Relaxed structures from a DFT study of an O vacancy near the interface of amorphous HfO2 on amorphous In3GaZn2O8

They can include metastable forms and reference structures, such as a clean host or a free molecule. Learned potentials proposed many of the starting structures, and made any amorphous part.

A reaction's end (Ga10H2Hf40In30O159Zn20, charge +2), relaxed in r2SCAN:
261
Lattice="11 0 0 0 11 0 0 0 26.6804" pbc="T T T"
O 4.337 5.745 0.343
In 1.717 9.258 0.266
O 5.053 0.026 0.525
Ga 0.842 4.087 0.748
O 3.463 8.264 0.739
In 9.634 1.84 0.94
O 10.519 5.404 0.933
Zn 5.033 1.891 1.074
O 0.392 7.802 1.144
O 6.996 5.308 1.432
Zn 6.9 7.398 1.423
O 7.42 9.648 1.474
O 8.848 7.339 1.594
In 9.61 9.383 1.797
O 0.563 2.621 1.91
O 0.693 10.228 1.915
In 1.876 0.972 1.978
O 1.933 5.039 2.02
In 4.859 9.509 1.952
In 3.651 6.51 2.124
Zn 7.211 0.444 2.199
In 8.869 5.277 2.349
O 3.55 2.191 2.418
Zn 5.886 4.126 2.42
Ga 0.722 6.455 2.407
O 9.229 0.411 2.458
O 6.395 2.283 2.506
O 9.133 3.216 2.784
O 5.386 7.615 2.773
O 3.133 10.432 2.934
Zn 3.011 3.809 3.339
O 2.105 7.33 3.314
O 4.594 5.022 3.488
O 5.8 10.72 3.515
O 10.509 5.913 3.689
In 1.546 9.252 3.678
Zn 4.274 0.887 3.786
Zn 7.713 2.455 3.943
O 10.262 9.096 3.918
In 10.978 3.448 3.971
O 0.692 1.338 4.234
O 7.895 5.637 4.269
In 9.962 0.164 4.464
In 5.786 6.572 4.653
In 9.25 7.383 4.705
O 8.016 0.71 4.91
O 1.843 3.925 4.869
O 7.291 8.086 4.933
In 6.655 9.955 5.277
O 3.547 1.421 5.449
O 7.055 3.121 5.681
O 9.798 3.72 5.671
O 3.858 6.918 5.678
O 1.867 9.311 5.736
Ga 8.086 4.68 5.89
In 1.575 1.284 6.158
In 2.609 5.304 6.235
O 4.764 9.752 6.316
O 6.313 5.517 6.391
O 10.693 0.103 6.473
Ga 3.383 8.498 6.476
O 9.886 7.941 6.629
Ga 4.277 0.463 6.847
In 7.646 1.432 6.89
Zn 5.492 3.598 6.861
Zn 0.303 9.219 6.88
O 7.506 10.362 7.172
O 5.597 1.58 7.435
O 3.824 4.252 7.516
O 8.805 5.358 7.52
O 1.008 5.627 7.521
In 10.597 4.03 7.633
O 2.753 0.376 7.857
O 0.874 2.313 7.897
Ga 9.058 7.116 8.003
O 9.063 2.314 8.071
Zn 6.307 6.093 8.172
O 2.916 8.118 8.232
In 10.399 0.67 8.494
O 6.346 4.078 8.844
O 7.442 7.622 8.818
O 0.531 9.821 8.773
Zn 1.583 6.761 8.97
In 7.043 9.782 9.073
Zn 2.172 1.926 9.317
Zn 5.441 1.311 9.426
In 2.697 9.829 9.418
O 10.143 7.122 9.539
In 4.32 4.436 9.567
O 4.967 10.354 9.624
O 7.304 1.06 9.742
In 8.024 3.284 9.715
O 10.097 4.12 9.761
O 9.054 9.921 9.836
O 4.006 2.422 9.893
O 5.275 6.418 9.853
O 2.668 5.631 10.233
Ga 10.654 8.913 10.165
O 10.513 1.15 10.494
O 1.334 7.992 10.599
O 2.349 0.42 10.71
Ga 9.862 5.704 10.691
In 6.984 7.015 10.992
In 3.779 7.155 11.15
O 1.677 2.936 11.177
O 8.097 5.286 11.183
In 8.657 0.551 11.274
O 6.538 9.116 11.269
In 10.65 2.959 11.64
H 8.734 7.744 11.579
O 3.464 9.113 11.604
Ga 4.973 10.19 11.589
O 8.52 2.672 11.726
Zn 0.849 0.334 11.892
In 3.546 1.948 11.939
H 7.165 9.583 11.946
O 10.813 9.605 12.023
O 4.077 4.083 12.074
In 2.043 4.768 12.099
O 10.882 5.207 12.142
O 5.383 0.904 12.24
O 5.45 6.759 12.555
In 1.404 8.307 12.728
Zn 8.055 4.162 12.908
O 7.908 10.471 12.866
O 10.762 1.396 13.149
O 2.635 6.568 13.12
In 9.188 8.705 13.143
Ga 4.998 5.095 13.272
O 2.545 0.93 13.508
O 5.156 9.844 13.663
O 6.398 4.059 13.785
O 10.746 7.426 13.772
O 1.193 3.858 13.906
Zn 5.873 8.049 14.029
Hf 6.3 0.421 14.232
O 7.731 7.736 14.165
O 9.221 4.508 14.393
Hf 10.972 5.526 14.381
Zn 3.337 10.342 14.363
O 2.235 8.721 14.637
Hf 1.181 1.974 14.71
Zn 9.819 0.663 14.797
O 4.312 5.286 14.99
O 5.146 1.906 15.082
O 8.06 0.415 15.292
Hf 3.129 6.985 15.367
O 0.512 10.894 15.373
Zn 8.272 6.696 15.625
O 10.445 2.381 15.676
O 4.884 7.972 15.688
Hf 5.798 3.88 15.777
O 1.481 5.869 15.801
O 2.451 2.359 16.213
O 9.991 5.924 16.224
O 5.865 10.76 16.178
O 7.466 2.764 16.335
O 3.107 10.692 16.292
Hf 9.238 3.824 16.441
O 6.925 5.428 16.387
Hf 1.361 9.694 16.72
Hf 4.326 1.182 16.874
O 7.623 7.922 17.077
O 2.467 7.812 17.245
Hf 5.802 8.924 17.23
Hf 7.771 0.888 17.286
O 4.645 3.386 17.341
O 10.783 8.264 17.371
O 0.128 4.101 17.575
O 9.47 10.676 17.621
Hf 0.636 6.388 17.652
Hf 2.011 3.308 17.91
O 9.212 2.075 18.216
O 8.618 4.646 18.197
O 5.949 1.27 18.311
Hf 9.033 8.8 18.347
Hf 7.066 6.014 18.366
O 5.295 7.385 18.443
O 4.487 9.913 18.522
O 7.222 10.028 18.519
O 1.276 10.657 18.476
O 3.347 1.865 18.672
O 2.176 5.175 18.702
O 0.877 2.13 19.107
Hf 10.463 0.564 19.224
O 5.966 4.806 19.349
Hf 10.04 3.678 19.434
Hf 3.62 8.159 19.43
Hf 5.23 2.991 19.457
O 10.677 5.874 19.488
O 8.337 7.183 19.5
O 1.505 7.727 19.744
O 10.004 9.497 19.987
Hf 5.9 10.714 20.048
Hf 2.486 0.678 20.109
O 6.817 2.422 20.508
Hf 1.525 5.78 20.643
O 4.506 1.041 20.728
O 9.808 1.945 20.687
O 8.698 4.503 20.719
O 3.625 6.56 20.657
O 2.708 9.721 20.754
O 5.065 9.038 20.909
O 0.615 0.189 21
O 0.473 3.992 21.027
O 4.276 3.687 21.144
Hf 9.29 6.344 21.153
Hf 0.696 9.076 21.201
O 7.325 10.652 21.394
O 2.282 1.928 21.723
O 0.101 6.982 21.87
Hf 7.486 3.474 21.996
Hf 0.293 2.141 22.088
O 8.029 7.612 22.098
Hf 4.395 5.49 22.232
O 6.409 5.195 22.39
O 2.25 5.633 22.537
Hf 3.896 9.139 22.617
Hf 4.142 2.152 22.661
Hf 8.203 9.524 22.678
O 1.956 8.563 22.829
O 10.219 9.399 22.797
O 4.195 0.037 23.122
O 8.86 5.365 23.079
O 6.186 2.355 23.256
O 8.904 2.603 23.267
O 4.793 7.368 23.278
O 4.031 4.051 23.632
O 0.598 0.674 23.722
O 0.439 3.254 23.81
Hf 7.258 6.582 23.808
Hf 1.35 6.862 23.834
O 7.268 8.64 24.274
O 8.613 10.914 24.266
Hf 9.728 4.203 24.54
O 3.211 1.837 24.566
Hf 7.521 1.701 24.682
Hf 10.511 10.247 24.694
O 6.132 0.185 24.931
O 10.93 5.906 24.912
O 3.737 9.201 24.866
O 5.752 5.796 25.008
O 2.802 6.3 25.058
O 0.584 8.498 25.247
Hf 4.125 0.123 25.271
Hf 1.174 1.899 25.266
O 8.048 3.505 25.486
O 8.404 6.261 25.5
Hf 3.862 4.318 25.605
Hf 4.481 7.382 25.602
Hf 7.287 9.883 26.075
O 10.842 0.572 26.199
O 10.603 3.136 26.196
O 9.291 9.145 26.221
O 2.174 3.508 26.293
Zn 6.776 4.692 26.303
O 5.303 3.158 26.355
Hf 10.031 7.112 26.358
O 2.379 0.314 26.515
O 6.029 8.301 26.568
O 7.92 0.966 26.658

A reaction's end (Ga10H2Hf40In30O159Zn20, charge +2), relaxed in r2SCAN:
261
Lattice="11 0 0 0 11 0 0 0 26.6804" pbc="T T T"
O 4.344 5.739 0.337
In 1.722 9.255 0.262
O 5.066 0.015 0.518
Ga 0.846 4.083 0.747
O 3.467 8.258 0.737
In 9.636 1.834 0.936
O 10.527 5.403 0.931
Zn 5.046 1.883 1.063
O 0.397 7.799 1.143
O 6.996 5.3 1.429
Zn 6.903 7.388 1.417
O 7.426 9.642 1.476
O 8.851 7.335 1.59
In 9.617 9.382 1.794
O 0.575 2.614 1.913
In 4.865 9.501 1.949
O 0.704 10.222 1.917
In 1.888 0.964 1.973
O 1.937 5.035 2.02
In 3.654 6.502 2.115
Zn 7.217 0.428 2.206
In 8.875 5.271 2.335
O 3.562 2.182 2.413
Zn 5.898 4.114 2.427
Ga 0.724 6.452 2.409
O 9.239 0.409 2.463
O 6.399 2.267 2.504
O 9.138 3.208 2.763
O 5.39 7.607 2.774
O 3.143 10.427 2.935
Zn 3.012 3.798 3.329
O 2.112 7.321 3.316
O 4.595 5.012 3.485
O 5.805 10.704 3.525
O 10.51 5.904 3.689
In 1.558 9.246 3.681
Zn 4.28 0.881 3.789
Zn 7.741 2.416 3.922
O 10.265 9.083 3.908
In 10.983 3.423 3.962
O 0.711 1.319 4.245
O 7.887 5.628 4.242
In 9.986 0.143 4.475
In 5.774 6.555 4.649
In 9.253 7.374 4.704
O 8.03 0.671 4.908
O 1.849 3.901 4.864
O 7.284 8.051 4.981
In 6.649 9.927 5.286
O 3.568 1.439 5.455
O 7.048 3.081 5.648
O 9.787 3.656 5.649
O 3.86 6.905 5.713
O 1.877 9.302 5.737
Ga 8.085 4.641 5.832
In 1.583 1.316 6.18
In 2.597 5.285 6.233
O 4.757 9.748 6.333
O 6.291 5.444 6.361
O 10.708 0.105 6.494
Ga 3.375 8.489 6.506
O 9.904 7.971 6.61
Ga 4.293 0.472 6.849
Zn 5.448 3.566 6.778
In 7.661 1.408 6.869
Zn 0.34 9.226 6.914
O 7.492 10.346 7.186
O 5.617 1.604 7.442
O 8.821 5.362 7.417
O 3.819 4.218 7.504
O 0.986 5.578 7.503
In 10.542 4.026 7.65
O 2.775 0.408 7.865
O 0.846 2.334 7.924
Ga 9.118 7.083 7.969
O 9.067 2.321 8.059
Zn 6.292 6.064 8.123
O 2.853 8.127 8.255
In 10.387 0.631 8.519
O 7.495 7.52 8.822
O 0.609 9.836 8.802
O 6.358 4.19 8.995
Zn 1.507 6.748 8.957
In 7.088 9.727 9.093
Zn 2.145 1.964 9.339
Zn 5.424 1.281 9.427
O 10.304 7.125 9.422
In 2.783 9.872 9.451
In 4.266 4.443 9.562
O 5.024 10.348 9.612
O 7.306 1.058 9.74
In 7.976 3.17 9.684
O 5.09 6.487 9.715
O 9.13 9.959 9.752
O 4.008 2.421 9.898
O 9.817 4.333 9.856
O 2.575 5.58 10.232
Ga 10.71 8.926 10.17
O 10.418 1.234 10.485
O 2.313 0.461 10.702
O 1.369 7.978 10.707
Ga 9.835 5.951 10.835
In 6.717 7.055 10.87
In 3.575 7.193 11.113
O 1.61 2.946 11.166
O 6.751 9.082 11.2
In 8.61 0.497 11.289
H 9.262 7.664 11.456
In 10.576 3.046 11.603
O 3.571 9.174 11.562
Ga 5.2 10.093 11.605
O 8.44 2.691 11.721
O 8.062 5.669 11.759
Zn 0.807 0.418 11.868
In 3.568 1.882 11.933
O 10.811 9.678 11.998
O 4.039 4.035 12.088
In 2.022 4.734 12.145
O 5.447 0.872 12.249
O 10.87 5.25 12.181
O 5.282 6.738 12.489
H 8.086 6.206 12.608
In 1.3 8.346 12.818
In 9.077 8.751 13.006
O 10.746 1.491 13.127
Zn 8.03 3.881 13.113
O 8.132 10.654 13.089
O 2.517 6.572 13.172
Ga 4.94 5.08 13.268
O 2.547 0.937 13.518
O 5.241 9.805 13.655
O 6.34 4.076 13.831
O 10.64 7.5 13.835
O 7.723 7.438 13.866
O 1.168 3.887 13.957
Zn 5.88 7.98 13.97
Hf 6.321 0.424 14.265
Zn 3.383 10.34 14.319
O 9.223 4.526 14.429
Hf 10.975 5.586 14.405
Zn 9.746 0.644 14.693
Hf 1.136 1.979 14.711
O 2.24 8.751 14.651
O 4.274 5.291 14.991
O 5.164 1.924 15.112
O 0.457 10.891 15.335
O 8.026 0.484 15.409
Hf 3.129 7.001 15.37
Zn 8.255 6.702 15.567
O 4.916 7.955 15.649
O 10.405 2.361 15.678
Hf 5.767 3.907 15.824
O 1.471 5.914 15.825
O 2.424 2.349 16.216
O 9.981 5.95 16.237
O 5.794 10.738 16.155
O 3.083 10.704 16.254
O 7.454 2.836 16.391
O 6.885 5.485 16.385
Hf 9.266 3.84 16.462
Hf 1.34 9.727 16.688
Hf 4.297 1.175 16.863
O 7.656 7.988 16.974
Hf 5.807 8.934 17.201
Hf 7.781 0.953 17.348
O 2.494 7.839 17.258
O 4.567 3.425 17.358
O 10.793 8.292 17.366
O 0.145 4.117 17.576
Hf 0.643 6.42 17.673
O 9.472 10.713 17.656
Hf 2.039 3.323 17.908
O 9.234 2.117 18.237
O 8.627 4.676 18.205
O 5.928 1.286 18.299
Hf 9.035 8.828 18.325
Hf 7.065 6.025 18.357
O 5.311 7.399 18.428
O 4.479 9.92 18.507
O 7.211 10.037 18.505
O 1.279 10.684 18.46
O 3.347 1.856 18.672
O 2.179 5.197 18.709
O 0.892 2.155 19.12
Hf 10.483 0.584 19.231
O 5.974 4.804 19.328
Hf 10.059 3.702 19.444
Hf 3.608 8.163 19.393
Hf 5.221 2.994 19.456
O 10.676 5.883 19.497
O 8.336 7.214 19.472
O 1.492 7.727 19.725
O 10.015 9.498 19.98
Hf 5.893 10.705 20.039
Hf 2.492 0.678 20.107
O 6.824 2.434 20.493
Hf 1.529 5.79 20.646
O 4.513 1.046 20.727
O 9.819 1.962 20.699
O 8.704 4.521 20.723
O 3.626 6.581 20.655
O 2.708 9.714 20.735
O 5.068 9.042 20.899
O 0.624 0.193 21.003
O 0.485 4.006 21.039
O 4.277 3.695 21.138
Hf 9.287 6.366 21.141
Hf 0.694 9.079 21.193
O 7.327 10.658 21.38
O 2.292 1.932 21.723
O 0.101 6.991 21.87
Hf 7.492 3.478 21.986
Hf 0.306 2.151 22.09
O 8.018 7.623 22.088
Hf 4.399 5.499 22.224
O 6.414 5.199 22.383
O 2.259 5.644 22.539
Hf 3.898 9.136 22.602
Hf 4.147 2.154 22.658
Hf 8.2 9.534 22.672
O 1.957 8.569 22.823
O 10.216 9.406 22.792
O 4.192 0.034 23.115
O 8.868 5.382 23.08
O 6.191 2.359 23.248
O 8.903 2.615 23.27
O 4.799 7.371 23.274
O 4.036 4.056 23.625
O 0.602 0.678 23.723
O 0.443 3.258 23.815
Hf 7.263 6.586 23.803
Hf 1.353 6.869 23.834
O 7.274 8.645 24.272
O 8.615 10.923 24.261
Hf 9.729 4.209 24.538
O 3.217 1.84 24.563
Hf 7.522 1.708 24.68
Hf 10.511 10.251 24.689
O 6.134 0.188 24.924
O 10.934 5.91 24.912
O 3.739 9.198 24.862
O 5.758 5.797 25.001
O 2.804 6.303 25.059
O 0.586 8.502 25.245
Hf 4.128 0.119 25.262
Hf 1.178 1.9 25.266
O 8.056 3.506 25.493
O 8.406 6.263 25.501
Hf 3.867 4.314 25.598
Hf 4.486 7.38 25.595
Hf 7.287 9.886 26.074
O 10.848 0.57 26.2
O 10.609 3.135 26.198
O 9.293 9.148 26.219
O 5.309 3.15 26.344
O 2.181 3.506 26.293
Zn 6.775 4.692 26.298
Hf 10.034 7.114 26.355
O 2.387 0.311 26.513
O 6.031 8.299 26.569
O 7.922 0.962 26.655

A reaction's end (Ga10H2Hf40In30O159Zn20, charge +2), relaxed in r2SCAN:
261
Lattice="11 0 0 0 11 0 0 0 26.6804" pbc="T T T"
O 4.343 5.742 0.337
In 1.717 9.258 0.264
O 5.061 0.017 0.508
Ga 0.841 4.089 0.743
O 3.465 8.261 0.73
In 9.628 1.841 0.937
O 10.52 5.407 0.929
Zn 5.051 1.883 1.065
O 0.39 7.805 1.141
O 6.999 5.303 1.43
Zn 6.899 7.391 1.416
O 7.418 9.653 1.474
O 8.846 7.34 1.579
In 9.609 9.383 1.796
O 0.573 2.619 1.906
In 4.863 9.507 1.945
O 0.695 10.229 1.912
In 1.885 0.97 1.964
O 1.936 5.044 2.009
In 3.655 6.507 2.119
Zn 7.217 0.432 2.229
In 8.876 5.279 2.346
O 3.562 2.187 2.41
Zn 5.898 4.119 2.428
Ga 0.725 6.458 2.405
O 9.235 0.411 2.458
O 6.407 2.276 2.498
O 9.142 3.214 2.77
O 5.39 7.613 2.769
O 3.135 10.429 2.922
Zn 3.017 3.805 3.329
O 2.111 7.335 3.307
O 4.599 5.019 3.482
O 5.793 10.712 3.519
O 10.511 5.921 3.685
In 1.547 9.255 3.677
Zn 4.265 0.88 3.79
Zn 7.734 2.445 3.934
O 10.263 9.089 3.913
In 10.991 3.428 3.964
O 0.696 1.326 4.249
O 7.899 5.632 4.258
In 9.969 0.15 4.473
In 5.788 6.564 4.649
In 9.264 7.377 4.721
O 1.847 3.944 4.85
O 8.015 0.684 4.898
O 7.298 8.07 4.943
In 6.652 9.936 5.279
O 3.535 1.419 5.449
O 7.067 3.101 5.665
O 9.803 3.694 5.653
O 3.861 6.918 5.681
O 1.874 9.327 5.734
Ga 8.095 4.664 5.869
In 1.565 1.245 6.185
In 2.609 5.301 6.234
O 4.762 9.756 6.308
O 6.312 5.481 6.37
O 10.681 0.086 6.492
Ga 3.385 8.502 6.476
O 9.92 7.939 6.638
Ga 4.283 0.468 6.843
Zn 5.49 3.585 6.83
In 7.65 1.407 6.874
Zn 0.331 9.22 6.912
O 7.491 10.344 7.18
O 5.605 1.591 7.422
O 3.831 4.241 7.502
O 8.834 5.358 7.478
O 1.005 5.615 7.526
In 10.591 4.01 7.621
O 2.769 0.381 7.865
O 0.857 2.295 7.917
O 9.071 2.29 8.047
Ga 9.094 7.102 8.007
Zn 6.331 6.058 8.151
O 2.909 8.135 8.23
In 10.364 0.627 8.532
O 7.459 7.567 8.78
O 0.583 9.836 8.796
O 6.37 4.092 8.87
Zn 1.592 6.78 8.949
In 7.043 9.72 9.076
Zn 2.155 1.927 9.328
Zn 5.434 1.29 9.41
In 2.763 9.852 9.45
In 4.32 4.427 9.553
O 10.136 7.157 9.578
O 4.975 10.371 9.605
O 7.306 1.061 9.729
In 8.015 3.196 9.692
O 10.03 4.136 9.749
O 5.218 6.409 9.803
O 9.1 9.929 9.779
O 4.003 2.416 9.877
O 2.66 5.632 10.203
Ga 10.698 8.948 10.195
O 10.427 1.139 10.538
O 1.362 7.996 10.612
O 2.319 0.441 10.725
Ga 9.882 5.713 10.695
In 6.872 7.049 10.943
In 3.753 7.174 11.133
O 6.685 9.092 11.147
O 1.653 2.926 11.196
In 8.555 0.458 11.294
O 8.164 5.539 11.359
In 10.607 2.956 11.609
H 8.778 8.327 11.601
O 3.538 9.143 11.566
Ga 5.166 10.102 11.589
O 8.486 2.718 11.716
Zn 0.807 0.355 11.887
In 3.586 1.895 11.912
In 2.057 4.776 12.046
H 8.967 7.725 12.01
O 4.088 4.07 12.056
O 10.909 5.187 12.13
O 10.816 9.636 12.059
O 5.447 0.883 12.23
O 5.439 6.772 12.568
In 1.401 8.331 12.717
Zn 8.071 4.211 12.914
O 2.637 6.582 13.106
O 10.847 1.477 13.212
O 8.129 10.78 13.152
Ga 4.994 5.095 13.26
O 2.594 0.98 13.552
O 5.216 9.824 13.617
O 10.736 7.438 13.723
O 6.424 4.118 13.802
O 1.297 3.989 13.921
In 9.495 9.187 13.865
Zn 6.008 8.072 14.006
Hf 6.323 0.425 14.245
O 7.898 7.898 14.172
Zn 3.404 10.335 14.348
O 9.314 4.392 14.388
Hf 10.965 5.584 14.363
Hf 1.282 2.18 14.617
O 2.258 8.749 14.602
Zn 9.731 0.833 14.795
O 4.281 5.263 14.972
O 5.185 1.944 15.091
O 10.846 10.177 15.202
Hf 3.134 6.982 15.303
O 7.989 0.429 15.5
Zn 8.243 6.737 15.623
O 4.898 7.943 15.632
O 10.598 2.303 15.748
Hf 5.804 3.901 15.782
O 1.461 5.921 15.792
O 5.628 10.696 16.089
O 2.489 2.487 16.191
O 9.968 5.931 16.19
O 2.813 10.852 16.188
O 7.498 2.832 16.37
Hf 9.305 3.814 16.449
O 6.886 5.492 16.369
Hf 1.23 9.612 16.655
Hf 4.248 1.192 16.819
O 7.597 7.946 17.088
O 2.377 7.882 17.19
Hf 5.761 8.928 17.199
O 4.642 3.406 17.349
Hf 7.763 0.976 17.399
O 10.694 8.229 17.435
O 0.144 4.141 17.577
Hf 0.61 6.397 17.655
O 9.414 10.709 17.728
Hf 2.024 3.342 17.92
O 9.26 2.142 18.205
O 8.632 4.689 18.163
O 5.888 1.269 18.274
Hf 7.052 6.022 18.354
O 5.236 7.39 18.41
Hf 8.973 8.821 18.399
O 1.193 10.643 18.415
O 4.412 9.927 18.477
O 7.149 10.041 18.503
O 3.324 1.861 18.641
O 2.176 5.211 18.7
O 0.884 2.148 19.112
Hf 10.47 0.58 19.236
O 5.968 4.804 19.342
Hf 5.211 2.992 19.435
Hf 10.047 3.713 19.447
Hf 3.59 8.178 19.418
O 10.664 5.882 19.502
O 8.296 7.188 19.517
O 1.488 7.736 19.735
O 9.969 9.485 20.04
Hf 5.856 10.71 20.033
Hf 2.468 0.684 20.085
O 6.82 2.406 20.458
O 4.482 1.055 20.706
O 9.8 1.974 20.693
O 8.681 4.519 20.706
Hf 1.521 5.801 20.651
O 3.611 6.578 20.663
O 2.683 9.734 20.741
O 5.031 9.035 20.875
O 0.606 0.196 20.995
O 0.478 4.008 21.031
O 4.272 3.692 21.13
Hf 9.278 6.358 21.161
Hf 0.678 9.081 21.204
O 7.284 10.64 21.376
O 2.274 1.93 21.706
O 0.098 6.991 21.875
Hf 7.472 3.461 21.963
Hf 0.29 2.152 22.088
O 8.014 7.626 22.098
Hf 4.395 5.494 22.222
O 6.41 5.191 22.383
O 2.249 5.641 22.542
Hf 4.129 2.154 22.648
Hf 3.885 9.136 22.61
Hf 8.195 9.539 22.669
O 1.951 8.568 22.828
O 10.213 9.402 22.807
O 4.188 0.036 23.104
O 8.864 5.386 23.072
O 6.178 2.35 23.225
O 8.886 2.622 23.255
O 4.802 7.374 23.266
O 4.028 4.053 23.622
O 0.587 0.683 23.718
O 0.428 3.262 23.807
Hf 7.253 6.59 23.803
Hf 1.346 6.867 23.839
O 7.268 8.654 24.269
O 8.608 10.932 24.252
Hf 9.717 4.214 24.535
O 3.202 1.837 24.55
Hf 7.51 1.712 24.672
Hf 10.501 10.254 24.696
O 6.126 0.194 24.916
O 10.927 5.91 24.913
O 3.739 9.201 24.854
O 5.748 5.797 24.999
O 2.802 6.306 25.057
O 0.58 8.505 25.247
Hf 4.121 0.125 25.257
Hf 1.167 1.905 25.262
O 8.04 3.513 25.48
O 8.4 6.264 25.493
Hf 3.864 4.318 25.597
Hf 4.482 7.384 25.599
Hf 7.278 9.897 26.075
O 10.843 0.578 26.2
O 10.598 3.142 26.193
O 9.284 9.155 26.216
O 5.302 3.147 26.335
O 2.173 3.511 26.284
Zn 6.768 4.696 26.301
Hf 10.025 7.118 26.356
O 2.381 0.314 26.506
O 7.919 0.97 26.642
O 6.031 8.3 26.564
